Relaxed crystal structures

ZrIrP (P-6m2), relaxed in r2SCAN:
{"group": "P-6m2", "cell": {"a": 4.022, "c": 3.553}, "sites": [["Zr", "1a", 0, 0, 0], ["Ir", "1d", "1/3", "2/3", 0.5], ["P", "1f", "2/3", "1/3", 0.5]]}

ZrReP (Pnma), relaxed in r2SCAN:
{"group": "Pnma", "cell": {"a": 6.32, "b": 3.983, "c": 7.488}, "sites": [["Zr", "4c", 0.0228, 0.25, 0.6762], ["Re", "4c", 0.1535, 0.25, 0.0563], ["P", "4c", 0.2818, 0.25, 0.3701]]}

ZrIrP (P-62m), relaxed in r2SCAN:
{"group": "P-62m", "cell": {"a": 6.412, "c": 3.91}, "sites": [["Zr", "3g", 0.5905, 0, 0.5], ["Ir", "3f", 0.2566, 0, 0], ["P", "2c", "1/3", "2/3", 0], ["P", "1b", 0, 0, 0.5]]}

HfZrP (P63mc), relaxed in r2SCAN:
{"group": "P6_3mc", "cell": {"a": 3.486, "c": 11.802}, "sites": [["Zr", "2b", "1/3", "2/3", 0.398], ["Hf", "2b", "1/3", "2/3", 0.109], ["P", "2a", 0, 0, 0.2519]]}

ZrNbP (P63mc), relaxed in r2SCAN:
{"group": "P6_3mc", "cell": {"a": 3.381, "c": 11.581}, "sites": [["Zr", "2b", "1/3", "2/3", 0.398], ["Nb", "2b", "1/3", "2/3", 0.1034], ["P", "2a", 0, 0, 0.2392]]}

ZrPtP (P63/mmc), relaxed in r2SCAN:
{"group": "P6_3/mmc", "cell": {"a": 3.987, "c": 7.468}, "sites": [["Zr", "2a", 0, 0, 0], ["Pt", "2d", "1/3", "2/3", 0.75], ["P", "2c", "1/3", "2/3", 0.25]]}

ZrIrP (Imm2), relaxed in r2SCAN:
{"group": "Imm2", "cell": {"a": 3.986, "b": 6.971, "c": 7.02}, "sites": [["Zr", "2a", 0, 0, 0], ["Zr", "2b", 0, 0.5, 0.0806], ["Ir", "4d", 0, 0.2012, 0.3686], ["P", "4d", 0, 0.2539, 0.6995]]}
